Relaxed surfaces of MnFe3Ga2 (C2/c)

Miller indices refer to the conventional cell with roughly a = 10.4 Å, b = 8.2 Å, c = 8.8 Å, beta = 125.9°. A slab's termination, or an adsorbate's site, needn't be the most stable one. Unless it was free, the lattice is the bulk crystal's, which may come from another functional.

A (10-1) slab with O added as an adsorbate (36 Fe, 24 Ga, 12 Mn and 1 O atoms, net moment 116.6 μB), relaxed in RPBE with the first 36 atoms held:
73
Lattice="8.2729 0 0 0 8.9086 0 0 0 24.919" pbc="T T F"
Ga 7.297 0.016 5.666
Ga 3.043 0.08 5.679
Ga 1.094 4.534 5.679
Ga 5.112 4.47 5.666
Mn 5.195 1.479 5.912
Mn 7.215 5.933 5.912
Fe 1.008 1.538 6.043
Fe 3.129 5.992 6.043
Fe 3.055 2.961 6.093
Fe 7.28 3.066 6.106
Fe 1.081 7.416 6.093
Fe 5.13 7.521 6.106
Fe 1.064 0.044 7.986
Mn 7.23 1.466 8.049
Ga 1.054 3.051 8.038
Ga 5.147 3.061 8.003
Fe 3.073 4.498 7.986
Mn 5.179 5.921 8.049
Ga 3.082 7.506 8.038
Ga 7.262 7.515 8.003
Fe 5.146 0.002 8.06
Fe 3.113 1.434 8.057
Fe 7.264 4.456 8.06
Fe 1.023 5.888 8.057
Ga 1.006 1.415 10.123
Ga 5.198 1.47 10.133
Mn 3.086 2.961 10.131
Ga 3.13 5.87 10.123
Ga 7.212 5.924 10.133
Mn 1.05 7.416 10.131
Fe 7.258 2.991 10.15
Fe 1.001 4.435 10.193
Fe 5.207 4.382 10.223
Fe 5.152 7.445 10.15
Fe 7.202 8.836 10.223
Fe 3.135 8.89 10.193
Fe 3.145 1.374 12.216
Fe 7.208 1.44 12.211
Fe 0.997 5.833 12.209
Fe 5.226 5.875 12.209
Mn 1.066 2.849 12.282
Fe 5.15 2.827 12.268
Ga 7.224 4.315 12.321
Ga 3.134 4.414 12.278
Mn 3.097 7.294 12.28
Fe 7.264 7.282 12.274
Ga 1.016 8.847 12.282
Ga 5.204 8.798 12.29
Fe 5.133 1.378 14.347
Ga 3.094 2.802 14.35
Fe 1.026 4.387 14.348
Fe 3.131 8.816 14.333
Fe 1.11 1.304 14.401
Mn 5.215 4.332 14.385
Fe 3.106 5.749 14.431
Fe 7.27 5.827 14.358
Ga 1.079 7.191 14.353
Ga 5.169 7.221 14.428
Mn 7.258 8.833 14.426
Ga 7.283 2.691 14.503
Fe 1.114 2.882 16.276
Fe 7.322 7.177 16.342
Fe 3.105 7.3 16.314
Fe 1.037 8.654 16.344
Fe 5.179 2.721 16.414
Fe 3.168 4.269 16.381
Mn 7.275 4.361 16.497
Mn 5.248 8.832 16.502
Ga 2.976 1.249 16.608
Ga 5.152 5.791 16.735
Ga 1.15 5.747 16.763
Ga 7.596 1.356 17.083
O 5.747 1.369 17.667

A (10-1) slab with O added as an adsorbate (36 Fe, 24 Ga, 12 Mn and 1 O atoms, net moment 117 μB), relaxed in RPBE with the first 36 atoms held:
73
Lattice="8.2729 0 0 0 8.9086 0 0 0 24.919" pbc="T T F"
Ga 7.297 0.016 5.666
Ga 3.043 0.08 5.679
Ga 1.094 4.534 5.679
Ga 5.112 4.47 5.666
Mn 5.195 1.479 5.912
Mn 7.215 5.933 5.912
Fe 1.008 1.538 6.043
Fe 3.129 5.992 6.043
Fe 3.055 2.961 6.093
Fe 7.28 3.066 6.106
Fe 1.081 7.416 6.093
Fe 5.13 7.521 6.106
Fe 1.064 0.044 7.986
Mn 7.23 1.466 8.049
Ga 1.054 3.051 8.038
Ga 5.147 3.061 8.003
Fe 3.073 4.498 7.986
Mn 5.179 5.921 8.049
Ga 3.082 7.506 8.038
Ga 7.262 7.515 8.003
Fe 5.146 0.002 8.06
Fe 3.113 1.434 8.057
Fe 7.264 4.456 8.06
Fe 1.023 5.888 8.057
Ga 1.006 1.415 10.123
Ga 5.198 1.47 10.133
Mn 3.086 2.961 10.131
Ga 3.13 5.87 10.123
Ga 7.212 5.924 10.133
Mn 1.05 7.416 10.131
Fe 7.258 2.991 10.15
Fe 1.001 4.435 10.193
Fe 5.207 4.382 10.223
Fe 5.152 7.445 10.15
Fe 7.202 8.836 10.223
Fe 3.135 8.89 10.193
Fe 3.124 1.367 12.224
Fe 7.194 1.43 12.193
Fe 0.988 5.84 12.232
Fe 5.199 5.889 12.178
Fe 5.139 2.826 12.269
Mn 1.042 2.85 12.28
Ga 3.116 4.416 12.301
Ga 7.205 4.353 12.296
Mn 3.078 7.303 12.3
Fe 7.243 7.275 12.273
Ga 0.993 8.843 12.28
Ga 5.187 8.801 12.3
Ga 3.051 2.754 14.342
Fe 1.039 1.289 14.405
Fe 5.125 1.383 14.369
Ga 7.238 2.745 14.399
Fe 0.994 4.376 14.361
Mn 5.151 4.375 14.351
Fe 7.246 5.825 14.39
Ga 1.039 7.236 14.383
Ga 5.129 7.181 14.406
Fe 3.108 8.827 14.397
Mn 7.192 8.803 14.373
Fe 3.043 5.774 14.47
Fe 1.004 2.79 16.29
Fe 5.084 2.797 16.334
Fe 2.992 4.198 16.355
Fe 7.21 7.237 16.356
Fe 3.047 7.305 16.414
Fe 0.976 8.738 16.385
Mn 7.248 4.303 16.492
Mn 5.119 8.858 16.488
Ga 7.226 1.344 16.746
Ga 3 1.359 16.737
Ga 1.043 5.78 16.727
Ga 5.058 5.479 16.829
O 4.737 7.295 17.505

A (10-1) slab with O added as an adsorbate (36 Fe, 24 Ga, 12 Mn and 1 O atoms, net moment 117.1 μB), relaxed in RPBE with the first 36 atoms held:
73
Lattice="8.2729 0 0 0 8.9086 0 0 0 24.919" pbc="T T F"
Ga 7.297 0.016 5.666
Ga 3.043 0.08 5.679
Ga 1.094 4.534 5.679
Ga 5.112 4.47 5.666
Mn 5.195 1.479 5.912
Mn 7.215 5.933 5.912
Fe 1.008 1.538 6.043
Fe 3.129 5.992 6.043
Fe 3.055 2.961 6.093
Fe 7.28 3.066 6.106
Fe 1.081 7.416 6.093
Fe 5.13 7.521 6.106
Fe 1.064 0.044 7.986
Mn 7.23 1.466 8.049
Ga 1.054 3.051 8.038
Ga 5.147 3.061 8.003
Fe 3.073 4.498 7.986
Mn 5.179 5.921 8.049
Ga 3.082 7.506 8.038
Ga 7.262 7.515 8.003
Fe 5.146 0.002 8.06
Fe 3.113 1.434 8.057
Fe 7.264 4.456 8.06
Fe 1.023 5.888 8.057
Ga 1.006 1.415 10.123
Ga 5.198 1.47 10.133
Mn 3.086 2.961 10.131
Ga 3.13 5.87 10.123
Ga 7.212 5.924 10.133
Mn 1.05 7.416 10.131
Fe 7.258 2.991 10.15
Fe 1.001 4.435 10.193
Fe 5.207 4.382 10.223
Fe 5.152 7.445 10.15
Fe 7.202 8.836 10.223
Fe 3.135 8.89 10.193
Fe 3.14 1.389 12.237
Fe 7.193 1.432 12.2
Fe 1.005 5.824 12.219
Fe 5.204 5.9 12.189
Mn 1.046 2.847 12.299
Fe 5.154 2.817 12.261
Ga 7.211 4.34 12.276
Ga 3.131 4.375 12.291
Mn 3.073 7.309 12.266
Fe 7.27 7.278 12.264
Ga 5.194 8.766 12.316
Ga 1.007 8.876 12.307
Mn 5.167 4.362 14.309
Fe 7.288 5.79 14.342
Fe 3.122 8.824 14.339
Fe 5.135 1.352 14.362
Ga 7.246 2.783 14.435
Fe 1.028 4.369 14.372
Fe 3.037 5.777 14.379
Ga 1.038 7.238 14.372
Mn 7.211 8.803 14.355
Fe 1.062 1.339 14.473
Ga 3.089 2.796 14.456
Ga 5.152 7.117 14.494
Fe 5.094 2.68 16.34
Fe 7.28 7.188 16.283
Fe 3.012 7.29 16.281
Fe 1.119 2.928 16.359
Fe 3.269 4.494 16.438
Fe 0.966 8.726 16.39
Mn 5.206 8.789 16.48
Mn 7.025 4.394 16.586
Ga 3.022 1.184 16.693
Ga 7.3 1.361 16.728
Ga 1.025 5.69 16.696
Ga 5.121 6.32 17.311
O 5.105 4.301 17.399

A (10-1) slab (36 Fe, 24 Ga and 12 Mn atoms, net moment 117.1 μB), relaxed in RPBE with the first 36 atoms held:
72
Lattice="8.2729 0 0 0 8.9086 0 0 0 24.919" pbc="T T F"
Ga 7.297 0.016 5.666
Ga 3.043 0.08 5.679
Ga 1.094 4.534 5.679
Ga 5.112 4.47 5.666
Mn 5.195 1.479 5.912
Mn 7.215 5.933 5.912
Fe 1.008 1.538 6.043
Fe 3.129 5.992 6.043
Fe 3.055 2.961 6.093
Fe 7.28 3.066 6.106
Fe 1.081 7.416 6.093
Fe 5.13 7.521 6.106
Fe 1.064 0.044 7.986
Mn 7.23 1.466 8.049
Ga 1.054 3.051 8.038
Ga 5.147 3.061 8.003
Fe 3.073 4.498 7.986
Mn 5.179 5.921 8.049
Ga 3.082 7.506 8.038
Ga 7.262 7.515 8.003
Fe 5.146 0.002 8.06
Fe 3.113 1.434 8.057
Fe 7.264 4.456 8.06
Fe 1.023 5.888 8.057
Ga 1.006 1.415 10.123
Ga 5.198 1.47 10.133
Mn 3.086 2.961 10.131
Ga 3.13 5.87 10.123
Ga 7.212 5.924 10.133
Mn 1.05 7.416 10.131
Fe 7.258 2.991 10.15
Fe 1.001 4.435 10.193
Fe 5.207 4.382 10.223
Fe 5.152 7.445 10.15
Fe 7.202 8.836 10.223
Fe 3.135 8.89 10.193
Fe 3.126 1.377 12.227
Fe 7.194 1.429 12.197
Fe 0.993 5.83 12.227
Fe 5.199 5.883 12.198
Fe 5.143 2.822 12.269
Mn 1.042 2.85 12.288
Ga 7.204 4.343 12.288
Ga 3.121 4.397 12.296
Mn 3.078 7.304 12.288
Fe 7.249 7.277 12.269
Ga 5.188 8.798 12.284
Ga 0.999 8.852 12.297
Fe 1.048 1.316 14.434
Fe 5.128 1.354 14.359
Ga 3.067 2.762 14.381
Ga 7.243 2.75 14.414
Mn 5.163 4.346 14.37
Fe 1.006 4.378 14.364
Fe 3.057 5.768 14.434
Fe 7.247 5.81 14.361
Ga 1.036 7.215 14.379
Ga 5.131 7.208 14.411
Fe 3.095 8.832 14.364
Mn 7.215 8.803 14.371
Fe 5.109 2.744 16.314
Fe 1.061 2.848 16.329
Fe 7.263 7.203 16.314
Fe 3.035 7.303 16.327
Fe 3.108 4.275 16.377
Fe 0.989 8.73 16.374
Mn 7.194 4.331 16.507
Mn 5.175 8.786 16.503
Ga 3.024 1.279 16.737
Ga 1.073 5.733 16.734
Ga 5.095 5.798 16.744
Ga 7.277 1.344 16.753
